Relaxed point defects in ScVO4 (I41/a)

Each is one defect in a periodic cell, named by the atoms that it adds and removes. Nearby atoms may have rearranged, and its site needn't be the most stable one. Unless it was free, the lattice is the bulk crystal's, which may come from another functional.

Sc in place of one O atom (O63Sc17V16, charge +5), loosely relaxed in r2SCAN:
96
Lattice="-9.7023 0 0 0 -9.7023 0 -4.8512 -4.8512 10.6206" pbc="T T T"
O -1.243 -6.833 0.315
O -3.767 -5.292 0.389
O -5.972 -2.006 0.442
O -8.564 -0.387 0.438
O -3.538 -0.386 0.435
O -6.165 -6.903 0.493
O -8.622 -5.418 0.564
O -1.141 -1.935 0.556
Sc -9.752 -8.409 0.946
Sc -4.84 -8.499 1.237
V -2.478 -6.043 1.257
Sc -9.72 -3.658 1.296
Sc -4.891 -3.651 1.252
V -7.292 -1.226 1.288
V -2.342 -1.121 1.45
V -7.384 -6.209 1.472
O -3.196 -7.369 2.116
O -6.576 -4.869 2.201
O -1.7 -4.808 2.161
O -8.095 -2.462 2.156
O -3.222 -2.411 2.219
O -6.594 -9.747 2.343
O -1.315 -9.508 2.283
O -8.198 -7.692 2.321
O -4.034 -9.673 2.993
O -4.13 -4.828 3.013
O -5.529 -7.265 3.06
O -8.947 -4.759 3.099
O -5.613 -2.56 3.099
O -10.568 -2.656 3.181
O -10.587 -7.123 3.269
V -4.789 -10.986 3.913
Sc -2.689 -8.418 3.896
Sc -2.601 -3.753 3.898
Sc -7.244 -3.615 3.893
Sc -9.57 -8.651 3.983
Sc -6.793 -8.424 4.038
V -4.835 -5.986 4.052
V -9.696 -5.857 4.15
V -10.063 -11.612 4.593
O -8.376 -11.587 4.699
O -10.883 -10.099 4.703
O -3.522 -11.693 4.833
O -8.404 -6.911 4.763
O -6.182 -5.264 4.839
O -5.943 -10.138 4.903
O -3.521 -6.806 4.872
O -11.046 -5.171 4.971
O -8.425 -9.222 5.67
O -10.707 -7.818 5.718
O -8.552 -4.503 5.651
O -3.7 -4.449 5.662
O -6.194 -2.858 5.738
O -3.493 -9.242 5.766
O -5.977 -7.639 5.77
O -10.846 -2.811 5.871
Sc -7.208 -10.856 6.61
Sc -7.207 -6.079 6.65
V -4.909 -3.623 6.606
Sc -12.21 -10.914 6.747
V -4.752 -8.495 6.688
Sc -12.139 -6.032 6.683
V -9.595 -8.52 6.848
V -9.476 -3.803 6.912
O -4.113 -12.052 7.463
O -8.858 -12.009 7.48
O -10.529 -9.839 7.507
O -5.661 -9.692 7.54
O -5.664 -4.894 7.499
O -4.014 -7.219 7.569
O -8.838 -7.144 7.577
O -10.555 -4.926 7.631
O -8.192 -4.718 8.218
O -8.158 -9.634 8.279
O -11.261 -7.29 8.344
O -11.318 -12.121 8.42
O -6.512 -12.001 8.377
O -12.958 -9.76 8.411
O -6.477 -7.128 8.447
O -12.926 -4.904 8.377
V -7.304 -13.252 9.239
V -7.295 -8.433 9.249
V -12.104 -13.376 9.292
Sc -9.741 -10.877 9.278
Sc -4.875 -10.865 9.267
V -12.126 -8.486 9.27
Sc -4.833 -6.06 9.286
Sc -9.699 -6.09 9.359
O -6.06 -14.137 10.044
O -13.425 -12.53 10.036
O -8.618 -12.544 10.113
O -10.871 -14.174 10.246
O -10.899 -9.288 10.162
O -6.059 -9.223 10.154
O -13.374 -7.724 10.188
O -8.546 -7.712 10.179

Sc in place of one O atom (O63Sc17V16, charge +4, atomic moments summing to 0.9 μB), loosely relaxed in r2SCAN:
96
Lattice="-9.7023 0 0 0 -9.7023 0 -4.8512 -4.8512 10.6206" pbc="T T T"
O -1.25 -6.848 0.309
O -6.09 -6.869 0.443
O -3.765 -5.267 0.408
O -5.966 -1.974 0.45
O -3.568 -0.372 0.426
O -8.62 -5.342 0.486
O -1.121 -1.958 0.514
O -8.587 -0.355 0.467
Sc -9.766 -8.374 1.073
Sc -4.858 -8.495 1.234
V -2.493 -6.056 1.249
Sc -9.703 -3.648 1.27
Sc -4.889 -3.619 1.259
V -7.298 -1.199 1.287
V -7.339 -6.123 1.367
V -2.356 -1.161 1.397
O -3.193 -7.392 2.106
O -8.1 -2.446 2.142
O -8.079 -7.495 2.246
O -1.654 -4.879 2.184
O -6.543 -4.815 2.173
O -3.199 -2.455 2.201
O -6.66 -9.691 2.345
O -1.414 -9.608 2.279
O -4.097 -9.701 3.009
O -4.12 -4.843 3.015
O -10.497 -7.297 3.115
O -5.492 -7.258 3.084
O -8.902 -4.738 3.059
O -5.625 -2.514 3.09
O -10.56 -2.699 3.171
Sc -2.705 -8.468 3.874
Sc -2.594 -3.78 3.895
Sc -7.246 -3.598 3.886
V -4.828 -10.977 3.975
Sc -6.849 -8.359 4.029
V -9.711 -5.936 3.959
V -4.822 -5.984 4.081
Sc -9.663 -8.695 4.356
V -10.081 -11.675 4.599
O -8.398 -11.544 4.68
O -8.451 -6.887 4.744
O -3.552 -11.746 4.848
O -10.975 -10.204 4.761
O -6.185 -5.234 4.835
O -6.002 -10.09 4.904
O -3.499 -6.845 4.851
O -10.998 -5.257 4.855
O -3.678 -4.511 5.644
O -3.557 -9.294 5.743
O -10.822 -7.832 5.732
O -8.5 -4.424 5.672
O -6.174 -2.814 5.713
O -8.369 -9.19 5.787
O -5.967 -7.585 5.756
O -10.859 -2.899 5.857
Sc -7.252 -10.8 6.609
Sc -12.049 -6.139 6.618
V -4.893 -3.625 6.557
Sc -12.199 -10.938 6.738
V -4.771 -8.487 6.672
Sc -7.208 -6.052 6.662
V -9.444 -3.802 6.935
V -9.637 -8.488 7.063
O -4.115 -12.094 7.469
O -8.885 -11.971 7.477
O -10.582 -9.925 7.537
O -5.688 -9.664 7.546
O -5.651 -4.854 7.498
O -3.956 -7.254 7.552
O -8.778 -7.035 7.591
O -10.522 -4.98 7.581
O -8.211 -9.587 8.334
O -11.159 -7.374 8.309
O -8.174 -4.66 8.252
O -11.34 -12.183 8.41
O -6.53 -11.971 8.386
O -12.981 -9.789 8.409
O -6.425 -7.116 8.441
O -12.889 -4.952 8.396
V -12.131 -8.509 9.237
V -12.141 -13.395 9.316
V -7.275 -13.217 9.285
Sc -9.78 -10.894 9.28
Sc -4.885 -10.873 9.27
V -7.282 -8.401 9.251
Sc -9.671 -6.063 9.345
Sc -4.815 -6.034 9.288
O -6.039 -14.117 10.089
O -13.446 -12.53 10.08
O -8.612 -12.518 10.134
O -10.876 -14.169 10.249
O -10.92 -9.276 10.172
O -6.072 -9.234 10.155
O -13.334 -7.678 10.153
O -8.521 -7.676 10.194

Sc in place of one V atom (O64Sc17V15, charge -2), loosely relaxed in r2SCAN:
96
Lattice="-9.7023 0 0 0 -9.7023 0 -4.8512 -4.8512 10.6206" pbc="T T T"
O -6.096 -6.885 0.416
O -1.247 -6.86 0.434
O -3.78 -5.284 0.439
O -5.921 -1.997 0.439
O -8.452 -0.417 0.433
O -3.607 -0.397 0.418
O -8.638 -5.295 0.515
O -1.061 -1.984 0.516
Sc -9.7 -8.491 1.314
Sc -4.848 -8.492 1.327
V -7.345 -6.111 1.341
V -2.469 -5.994 1.312
Sc -9.699 -3.639 1.326
Sc -4.848 -3.64 1.342
V -7.229 -1.283 1.313
V -2.355 -1.168 1.342
O -1.653 -4.7 2.137
O -8.046 -2.577 2.138
O -6.456 -9.735 2.235
O -1.642 -9.561 2.214
O -8.058 -7.42 2.215
O -3.243 -7.244 2.237
O -6.477 -4.889 2.22
O -3.222 -2.39 2.221
O -8.918 -9.722 3.059
O -4.04 -9.584 3.079
O -5.659 -7.397 3.079
O -10.484 -7.256 3.061
O -4.042 -4.732 3.069
O -5.656 -2.545 3.069
O -8.924 -4.922 3.176
O -10.478 -2.355 3.177
V -4.834 -10.917 3.871
V -4.867 -6.062 3.869
Sc -7.285 -8.592 4.03
Sc -2.417 -8.384 4.029
Sc -7.285 -3.732 3.987
Sc -2.417 -3.542 3.988
V -9.664 -10.842 4.131
V -9.738 -6.135 4.132
O -3.607 -11.643 4.833
O -6.057 -10.203 4.822
O -3.645 -6.775 4.822
O -6.094 -5.336 4.831
O -8.445 -11.906 4.853
O -10.965 -9.983 4.944
O -8.439 -6.997 4.945
O -10.959 -5.074 4.851
O -8.382 -9.553 5.576
O -11.022 -7.427 5.577
O -6.144 -2.924 5.749
O -3.62 -9.22 5.799
O -6.082 -7.758 5.798
O -8.393 -4.538 5.765
O -3.556 -4.353 5.753
O -11.009 -2.74 5.765
V -9.701 -3.638 6.527
Sc -7.31 -10.974 6.567
Sc -9.701 -8.491 6.639
Sc -12.093 -6.006 6.57
V -4.85 -3.638 6.637
Sc -12.187 -10.883 6.706
V -4.851 -8.49 6.75
Sc -7.216 -6.098 6.707
O -8.97 -12.109 7.476
O -4.137 -12.045 7.523
O -5.754 -9.799 7.51
O -3.95 -7.18 7.51
O -10.432 -4.872 7.476
O -5.567 -4.931 7.524
O -10.768 -9.81 7.697
O -8.635 -7.172 7.699
O -8.212 -9.753 8.329
O -11.193 -7.228 8.328
O -11.415 -12.135 8.449
O -6.549 -12.097 8.442
O -13.121 -9.745 8.422
O -6.283 -7.234 8.422
O -12.856 -4.881 8.444
O -7.988 -4.846 8.452
V -12.057 -8.526 9.142
V -7.349 -8.453 9.14
Sc -9.806 -10.907 9.243
Sc -9.6 -6.073 9.243
Sc -4.949 -10.906 9.285
Sc -4.756 -6.07 9.285
V -12.129 -13.356 9.403
V -7.274 -13.325 9.404
O -6.135 -9.265 10.097
O -13.271 -7.712 10.097
O -10.795 -14.15 10.195
O -5.946 -14.147 10.207
O -13.459 -12.535 10.204
O -8.607 -12.532 10.196
O -10.937 -9.273 10.212
O -8.468 -7.708 10.213

Sc in place of one V atom (O64Sc17V15, charge -1, atomic moments summing to 0.9 μB), loosely relaxed in r2SCAN:
96
Lattice="-9.7023 0 0 0 -9.7023 0 -4.8512 -4.8512 10.6206" pbc="T T T"
O -6.089 -6.883 0.41
O -1.236 -6.867 0.44
O -3.762 -5.28 0.433
O -5.935 -2.001 0.434
O -8.463 -0.41 0.44
O -3.609 -0.398 0.409
O -8.623 -5.289 0.502
O -1.075 -1.989 0.503
Sc -9.7 -8.491 1.316
Sc -4.848 -8.492 1.319
V -7.331 -6.103 1.333
V -2.465 -6.004 1.312
Sc -9.698 -3.64 1.316
Sc -4.847 -3.641 1.329
V -7.232 -1.274 1.311
V -2.366 -1.176 1.333
O -6.459 -9.73 2.237
O -1.635 -9.584 2.219
O -8.065 -7.394 2.221
O -3.241 -7.251 2.236
O -6.471 -4.879 2.218
O -1.647 -4.718 2.153
O -8.051 -2.557 2.154
O -3.227 -2.4 2.218
O -8.919 -9.708 3.077
O -4.042 -9.593 3.067
O -5.658 -7.39 3.069
O -10.486 -7.27 3.078
O -8.912 -4.877 3.146
O -4.046 -4.741 3.07
O -5.652 -2.539 3.071
O -10.492 -2.396 3.148
V -4.82 -10.921 3.876
V -4.883 -6.059 3.875
Sc -7.261 -8.579 4.006
Sc -2.445 -8.398 4.003
Sc -7.264 -3.696 3.972
Sc -2.439 -3.581 3.971
V -9.696 -10.875 4.076
V -9.709 -6.101 4.073
O -3.586 -11.657 4.83
O -6.03 -10.193 4.836
O -3.673 -6.784 4.836
O -6.115 -5.322 4.829
O -8.433 -11.812 4.86
O -10.941 -9.997 4.945
O -8.467 -6.979 4.944
O -10.971 -5.17 4.863
O -8.314 -9.485 5.61
O -11.094 -7.495 5.614
O -8.421 -4.494 5.74
O -10.984 -2.784 5.739
O -3.6 -9.232 5.786
O -6.104 -7.746 5.786
O -3.552 -4.36 5.753
O -6.15 -2.915 5.752
Sc -7.273 -10.962 6.61
Sc -12.134 -6.013 6.615
V -9.702 -3.638 6.575
V -4.852 -3.637 6.633
Sc -12.168 -10.902 6.707
Sc -9.7 -8.492 6.672
V -4.852 -8.489 6.711
Sc -7.236 -6.076 6.706
O -8.953 -12.09 7.486
O -4.133 -12.05 7.521
O -5.721 -9.775 7.521
O -3.981 -7.204 7.52
O -10.451 -4.888 7.488
O -5.57 -4.928 7.52
O -10.718 -9.87 7.667
O -8.685 -7.112 7.666
O -8.19 -9.724 8.327
O -11.213 -7.256 8.328
O -11.406 -12.164 8.435
O -13.074 -9.76 8.43
O -6.329 -7.219 8.429
O -7.997 -4.817 8.436
O -6.535 -12.077 8.453
O -12.87 -4.902 8.453
Sc -9.8 -10.91 9.239
V -12.081 -8.521 9.18
V -7.321 -8.46 9.179
Sc -9.604 -6.072 9.239
Sc -4.917 -10.914 9.299
Sc -4.784 -6.063 9.299
V -12.132 -13.37 9.401
V -7.272 -13.312 9.401
O -6.107 -9.275 10.118
O -13.293 -7.703 10.118
O -10.802 -14.155 10.201
O -5.951 -14.146 10.204
O -13.452 -12.535 10.204
O -8.603 -12.53 10.2
O -10.927 -9.277 10.208
O -8.475 -7.706 10.207

V in place of one O atom (O63Sc16V17, charge +1, atomic moments summing to 1.8 μB), loosely relaxed in r2SCAN:
96
Lattice="-9.7023 0 0 0 -9.7023 0 -4.8512 -4.8512 10.6206" pbc="T T T"
O -1.24 -6.909 0.369
O -6.104 -6.849 0.447
O -8.562 -5.281 0.411
O -3.707 -5.234 0.447
O -1.153 -2.068 0.367
O -3.692 -0.368 0.422
O -8.597 -0.349 0.444
O -6.039 -1.981 0.509
Sc -9.805 -8.453 1.21
V -2.445 -1.287 1.234
Sc -4.907 -8.488 1.257
V -2.491 -6.114 1.286
Sc -9.696 -3.654 1.301
Sc -4.871 -3.621 1.321
V -7.308 -1.127 1.304
V -7.327 -6.031 1.362
O -3.228 -7.422 2.13
O -1.546 -9.827 2.15
O -6.626 -9.557 2.245
O -8.169 -7.331 2.173
O -6.444 -4.751 2.18
O -3.229 -2.51 2.168
O -1.48 -5.066 2.261
O -8.264 -2.176 2.318
O -4.154 -9.707 3.038
O -8.763 -4.67 2.991
O -10.568 -2.694 3.047
O -5.592 -7.247 3.051
O -3.99 -4.838 3.063
O -5.677 -2.467 3.1
O -10.57 -7.619 3.164
V -9.835 -5.94 3.647
V -9.626 -11.122 3.806
Sc -2.61 -8.597 3.884
V -4.848 -10.972 4.011
Sc -6.971 -8.401 4.036
V -4.797 -6.026 4.01
Sc -7.251 -3.667 3.987
Sc -2.405 -3.696 4.023
O -10.757 -10 4.641
V -9.655 -8.354 4.732
O -8.45 -6.937 4.679
O -8.361 -11.666 4.83
O -3.53 -11.726 4.836
O -3.547 -6.905 4.826
O -11.005 -5.285 4.847
O -6.07 -10.107 4.894
O -6.096 -5.247 4.853
O -3.558 -9.339 5.738
O -3.603 -4.478 5.732
O -8.419 -4.429 5.74
O -10.929 -2.805 5.731
O -6.084 -2.819 5.737
O -6.015 -7.636 5.76
O -8.356 -9.207 5.88
O -10.966 -7.778 5.924
Sc -7.292 -10.892 6.624
V -4.793 -8.512 6.648
Sc -12.047 -6.077 6.598
Sc -7.265 -6.024 6.633
V -4.853 -3.657 6.613
V -9.688 -3.64 6.627
Sc -12.134 -10.975 6.672
V -9.64 -8.509 7.073
O -4.07 -12.1 7.503
O -8.917 -12.049 7.488
O -5.671 -9.725 7.523
O -3.981 -7.276 7.537
O -10.491 -4.888 7.522
O -5.633 -4.914 7.505
O -10.576 -9.943 7.552
O -8.83 -7.017 7.567
O -11.368 -12.155 8.418
O -6.519 -12.028 8.4
O -12.959 -9.77 8.417
O -8.208 -9.591 8.401
O -11.203 -7.311 8.407
O -6.447 -7.214 8.408
O -12.904 -4.959 8.409
O -8.059 -4.792 8.395
V -12.183 -13.376 9.31
V -7.295 -13.274 9.316
Sc -9.78 -10.93 9.279
Sc -4.875 -10.909 9.26
V -12.134 -8.507 9.28
V -7.265 -8.43 9.32
Sc -4.849 -6.064 9.275
Sc -9.668 -6.002 9.285
O -6.034 -14.158 10.135
O -13.477 -12.551 10.115
O -10.911 -14.158 10.219
O -8.614 -12.501 10.168
O -10.875 -9.27 10.175
O -6.053 -9.32 10.182
O -13.337 -7.666 10.208
O -8.524 -7.621 10.206

V in place of one O atom (O63Sc16V17, charge +3, atomic moments summing to 1.9 μB), loosely relaxed in r2SCAN:
96
Lattice="-9.7023 0 0 0 -9.7023 0 -4.8512 -4.8512 10.6206" pbc="T T T"
O -6.108 -6.878 0.43
O -1.253 -6.897 0.378
O -8.547 -5.293 0.431
O -3.675 -5.244 0.412
O -1.143 -2.048 0.409
O -3.723 -0.38 0.357
O -5.968 -1.986 0.48
O -8.688 -0.399 0.492
Sc -9.821 -8.472 1.148
Sc -4.938 -8.528 1.219
V -2.466 -1.267 1.21
V -2.493 -6.102 1.297
Sc -9.643 -3.647 1.283
Sc -4.877 -3.632 1.288
V -7.331 -1.209 1.259
V -7.33 -6.104 1.368
O -1.665 -9.718 2.083
O -3.264 -7.418 2.098
O -8.178 -7.414 2.183
O -6.443 -4.841 2.196
O -8.061 -2.452 2.158
O -3.193 -2.52 2.167
O -6.746 -9.684 2.32
O -1.463 -5.049 2.291
O -4.21 -9.739 2.99
O -5.602 -7.325 3.033
O -3.983 -4.873 2.997
O -8.798 -4.715 3.01
O -10.518 -2.64 3.134
O -5.592 -2.54 3.135
O -10.6 -7.557 3.223
V -9.887 -5.883 3.722
Sc -2.67 -8.614 3.775
V -4.803 -6.064 3.95
Sc -7.228 -3.687 3.934
Sc -2.528 -3.707 3.929
V -4.835 -10.995 4.02
Sc -6.968 -8.425 4.027
V -9.966 -11.51 4.495
O -10.668 -9.896 4.498
O -8.301 -11.612 4.701
O -8.497 -6.884 4.664
O -3.442 -11.674 4.827
V -9.722 -8.255 4.8
O -3.534 -6.881 4.793
O -6.039 -5.254 4.831
O -6.023 -10.087 4.923
O -10.964 -5.201 4.851
O -3.505 -9.299 5.715
O -6.032 -7.627 5.735
O -8.355 -4.428 5.711
O -3.565 -4.427 5.715
O -6.048 -2.79 5.72
O -8.378 -9.193 5.798
O -10.781 -2.707 5.759
O -10.901 -7.686 5.99
Sc -7.223 -10.84 6.633
V -4.78 -8.495 6.606
Sc -7.238 -6.005 6.61
V -4.848 -3.648 6.607
Sc -12.117 -6.043 6.657
Sc -12.21 -10.947 6.785
V -9.473 -3.743 6.895
V -9.571 -8.512 7.11
O -4.084 -12.101 7.533
O -8.841 -11.922 7.484
O -10.578 -9.924 7.51
O -5.643 -9.683 7.526
O -4.007 -7.256 7.507
O -10.571 -4.947 7.541
O -5.662 -4.88 7.49
O -8.809 -7.006 7.576
O -8.192 -4.663 8.263
O -11.328 -12.174 8.404
O -6.505 -11.971 8.415
O -12.957 -9.778 8.429
O -8.193 -9.544 8.36
O -11.217 -7.34 8.418
O -6.453 -7.161 8.424
O -12.954 -4.955 8.409
V -12.192 -13.372 9.289
V -7.317 -13.226 9.266
Sc -9.755 -10.914 9.258
Sc -4.871 -10.883 9.29
V -12.115 -8.522 9.304
V -7.243 -8.402 9.318
Sc -4.86 -6.058 9.291
Sc -9.718 -6.03 9.306
O -6.1 -14.15 10.08
O -13.48 -12.561 10.111
O -8.632 -12.51 10.148
O -10.852 -9.293 10.182
O -6.033 -9.293 10.183
O -13.335 -7.659 10.177
O -8.507 -7.633 10.213
O -10.992 -14.189 10.251

V in place of one O atom (O63Sc16V17, charge +5, atomic moments summing to 1.9 μB), loosely relaxed in r2SCAN:
96
Lattice="-9.7023 0 0 0 -9.7023 0 -4.8512 -4.8512 10.6206" pbc="T T T"
O -6.108 -6.906 0.424
O -1.259 -6.896 0.369
O -8.567 -5.28 0.447
O -3.682 -5.271 0.412
O -1.131 -2.043 0.394
O -3.71 -0.404 0.357
O -5.957 -1.998 0.477
O -8.67 -0.389 0.466
Sc -9.814 -8.483 1.128
Sc -4.938 -8.555 1.221
V -2.455 -1.282 1.212
V -7.318 -1.205 1.245
V -7.324 -6.094 1.347
V -2.499 -6.119 1.295
Sc -9.636 -3.622 1.274
Sc -4.873 -3.645 1.286
O -1.666 -9.729 2.088
O -3.244 -7.445 2.093
O -8.174 -7.376 2.194
O -6.465 -4.842 2.204
O -3.176 -2.555 2.156
O -8.056 -2.432 2.161
O -6.742 -9.66 2.292
O -1.432 -5.08 2.296
O -4.234 -9.777 2.989
O -5.566 -7.317 3.046
O -3.976 -4.897 2.996
O -8.822 -4.661 3.075
O -10.518 -2.621 3.136
O -5.58 -2.534 3.121
O -10.57 -7.588 3.219
Sc -2.717 -8.66 3.747
V -9.884 -5.87 3.689
Sc -2.544 -3.695 3.906
Sc -7.189 -3.645 3.91
Sc -6.977 -8.388 3.978
V -4.788 -6.065 3.983
V -4.867 -10.998 4.051
V -9.986 -11.485 4.492
O -10.703 -9.877 4.515
O -8.538 -6.859 4.649
O -8.329 -11.584 4.717
O -3.459 -11.684 4.836
V -9.799 -8.207 4.797
O -3.501 -6.887 4.805
O -10.913 -5.22 4.843
O -6.039 -5.232 4.848
O -6.079 -10.065 4.909
O -3.533 -9.309 5.71
O -6.037 -7.616 5.725
O -8.372 -4.395 5.724
O -3.543 -4.434 5.705
O -6.059 -2.763 5.695
O -8.47 -9.129 5.787
O -10.771 -2.71 5.765
O -10.858 -7.696 6.006
Sc -7.21 -10.833 6.622
V -4.787 -8.485 6.605
Sc -7.184 -6.02 6.64
V -4.845 -3.64 6.572
Sc -12.149 -6.029 6.674
Sc -12.235 -10.957 6.791
V -9.446 -3.755 6.863
V -9.517 -8.563 7.259
O -4.113 -12.103 7.52
O -8.872 -11.962 7.492
O -10.587 -9.936 7.534
O -5.666 -9.661 7.527
O -3.994 -7.252 7.506
O -10.53 -4.931 7.519
O -5.646 -4.852 7.486
O -8.791 -7.013 7.595
O -8.19 -4.657 8.24
O -8.204 -9.565 8.349
O -11.353 -12.189 8.405
O -6.533 -11.954 8.401
O -12.969 -9.779 8.43
O -11.168 -7.383 8.409
O -6.435 -7.137 8.415
O -12.922 -4.953 8.403
V -12.194 -13.374 9.318
V -7.308 -13.224 9.264
Sc -9.787 -10.956 9.31
Sc -4.882 -10.883 9.294
V -12.113 -8.536 9.306
V -7.219 -8.391 9.302
Sc -9.712 -6.035 9.335
Sc -4.835 -6.049 9.295
O -6.094 -14.143 10.07
O -13.489 -12.548 10.116
O -8.632 -12.536 10.145
O -10.971 -14.206 10.244
O -10.869 -9.322 10.202
O -6.042 -9.283 10.181
O -13.315 -7.652 10.174
O -8.492 -7.662 10.199

V in place of one O atom (O63Sc16V17, charge +7), loosely relaxed in r2SCAN:
96
Lattice="-9.7023 0 0 0 -9.7023 0 -4.8512 -4.8512 10.6206" pbc="T T T"
O -6.101 -6.934 0.415
O -1.245 -6.901 0.365
O -3.694 -5.292 0.403
O -8.558 -5.224 0.408
O -1.131 -2.042 0.354
O -8.647 -0.382 0.445
O -3.689 -0.42 0.379
O -5.953 -2 0.461
Sc -9.797 -8.481 1.149
Sc -4.926 -8.566 1.238
V -2.427 -1.278 1.224
V -7.302 -1.198 1.24
V -7.308 -6.061 1.3
V -2.503 -6.138 1.28
Sc -9.641 -3.59 1.258
Sc -4.861 -3.641 1.268
O -1.637 -9.745 2.113
O -3.199 -7.469 2.096
O -3.153 -2.589 2.113
O -8.184 -7.281 2.196
O -6.475 -4.82 2.179
O -8.053 -2.419 2.155
O -6.736 -9.622 2.263
O -1.403 -5.147 2.308
O -4.239 -9.782 3.005
O -5.529 -7.297 3.035
O -3.967 -4.91 2.976
O -8.82 -4.648 3.112
O -10.517 -2.627 3.12
O -5.562 -2.5 3.104
O -10.494 -7.68 3.324
V -9.855 -5.852 3.655
Sc -2.722 -8.664 3.764
Sc -6.964 -8.349 3.916
Sc -2.549 -3.693 3.882
Sc -7.159 -3.592 3.904
V -4.764 -6.056 3.992
V -4.894 -10.974 4.079
V -10.004 -11.492 4.484
O -10.762 -9.887 4.58
O -8.351 -11.566 4.71
O -8.606 -6.91 4.66
O -3.467 -11.694 4.829
O -3.472 -6.885 4.809
O -10.866 -5.25 4.841
O -6.028 -5.203 4.833
O -6.151 -10.04 4.898
V -9.783 -8.288 4.936
O -3.619 -9.331 5.72
O -6.035 -7.593 5.711
O -8.355 -4.381 5.714
O -3.535 -4.43 5.678
O -10.776 -2.742 5.743
O -6.068 -2.724 5.666
O -8.601 -9.161 5.864
O -10.855 -7.71 6.063
V -4.846 -3.618 6.534
Sc -7.231 -10.841 6.621
V -4.82 -8.466 6.632
Sc -12.175 -5.981 6.633
Sc -7.149 -5.97 6.604
Sc -12.259 -10.997 6.732
V -9.448 -3.776 6.852
O -8.742 -7.046 7.448
O -4.144 -12.092 7.504
O -8.895 -11.977 7.496
O -10.615 -9.939 7.454
O -3.931 -7.273 7.522
O -10.514 -4.972 7.511
O -5.629 -4.81 7.479
O -5.762 -9.596 7.582
V -9.643 -8.502 7.623
O -8.181 -4.683 8.235
O -11.377 -12.193 8.384
O -6.556 -11.939 8.395
O -12.99 -9.798 8.415
O -8.308 -9.544 8.375
O -6.411 -7.1 8.398
O -12.9 -4.942 8.391
O -11.008 -7.483 8.46
V -12.192 -13.369 9.329
V -7.292 -13.238 9.254
Sc -9.792 -11.047 9.332
Sc -4.909 -10.903 9.303
V -12.164 -8.604 9.33
V -7.165 -8.362 9.28
Sc -4.813 -6.011 9.284
Sc -9.687 -5.963 9.363
O -6.078 -14.135 10.072
O -13.484 -12.533 10.124
O -8.51 -7.67 10.106
O -10.945 -14.197 10.236
O -8.61 -12.567 10.156
O -10.887 -9.378 10.183
O -6.063 -9.277 10.209
O -13.298 -7.64 10.169

V in place of one O atom (O63Sc16V17, charge +2, atomic moments summing to 0.9 μB), loosely relaxed in r2SCAN:
96
Lattice="-9.7023 0 0 0 -9.7023 0 -4.8512 -4.8512 10.6206" pbc="T T T"
O -6.106 -6.874 0.412
O -1.22 -6.893 0.375
O -8.563 -5.283 0.414
O -3.717 -5.251 0.441
O -1.12 -2.044 0.389
O -3.659 -0.377 0.41
O -5.976 -1.968 0.483
O -8.625 -0.376 0.483
Sc -9.798 -8.453 1.174
Sc -4.898 -8.512 1.236
V -7.327 -6.065 1.34
V -2.475 -6.094 1.278
Sc -9.677 -3.648 1.274
Sc -4.863 -3.609 1.291
V -2.405 -1.262 1.255
V -7.313 -1.191 1.292
O -3.209 -7.396 2.134
O -1.558 -9.772 2.177
O -8.146 -7.365 2.183
O -6.435 -4.814 2.177
O -3.21 -2.503 2.151
O -8.139 -2.36 2.236
O -6.703 -9.624 2.292
O -1.505 -5.046 2.287
O -4.183 -9.695 3.027
O -5.572 -7.296 3.019
O -4.015 -4.793 3.038
O -8.77 -4.741 3.007
O -10.576 -2.679 3.024
O -5.635 -2.495 3.096
O -10.508 -7.639 3.228
V -9.793 -5.935 3.738
Sc -2.668 -8.555 3.886
V -4.812 -6.016 3.944
Sc -7.209 -3.654 3.941
V -4.875 -10.958 4.01
Sc -6.956 -8.358 4.015
Sc -2.472 -3.706 3.961
V -9.89 -11.382 4.236
V -9.709 -8.522 4.749
O -8.505 -6.986 4.709
O -8.309 -11.682 4.816
O -3.534 -11.69 4.822
O -10.996 -9.982 4.786
O -3.561 -6.828 4.808
O -6.092 -5.276 4.825
O -6.114 -10.108 4.89
O -10.964 -5.236 4.867
O -10.823 -2.669 5.615
O -3.663 -9.273 5.737
O -8.392 -4.449 5.725
O -3.547 -4.412 5.743
O -6.064 -2.835 5.718
O -6.056 -7.644 5.77
O -8.45 -9.281 5.871
O -10.988 -7.74 5.907
Sc -12.166 -10.868 6.644
Sc -7.251 -10.899 6.636
Sc -12.066 -6.057 6.601
V -9.635 -3.655 6.607
V -4.824 -3.629 6.624
V -4.839 -8.471 6.71
Sc -7.238 -6.03 6.656
V -9.702 -8.46 7.074
O -8.9 -12.063 7.467
O -4.078 -12.038 7.493
O -3.97 -7.22 7.532
O -10.474 -4.851 7.495
O -5.606 -4.899 7.498
O -10.584 -9.907 7.589
O -5.701 -9.718 7.562
O -8.802 -7.029 7.568
O -11.362 -12.141 8.365
O -6.516 -12.038 8.393
O -12.981 -9.729 8.391
O -8.2 -9.619 8.391
O -11.164 -7.314 8.381
O -6.408 -7.213 8.399
O -12.878 -4.927 8.412
O -8.05 -4.802 8.377
V -12.147 -13.343 9.302
V -7.293 -13.284 9.308
Sc -9.771 -10.925 9.282
Sc -4.873 -10.903 9.264
V -12.112 -8.5 9.265
V -7.255 -8.445 9.286
Sc -9.647 -6.02 9.31
Sc -4.825 -6.042 9.281
O -6.026 -14.146 10.132
O -13.46 -12.547 10.11
O -10.893 -14.159 10.211
O -8.611 -12.515 10.155
O -10.886 -9.277 10.181
O -6.058 -9.308 10.198
O -13.305 -7.652 10.187
O -8.501 -7.649 10.182
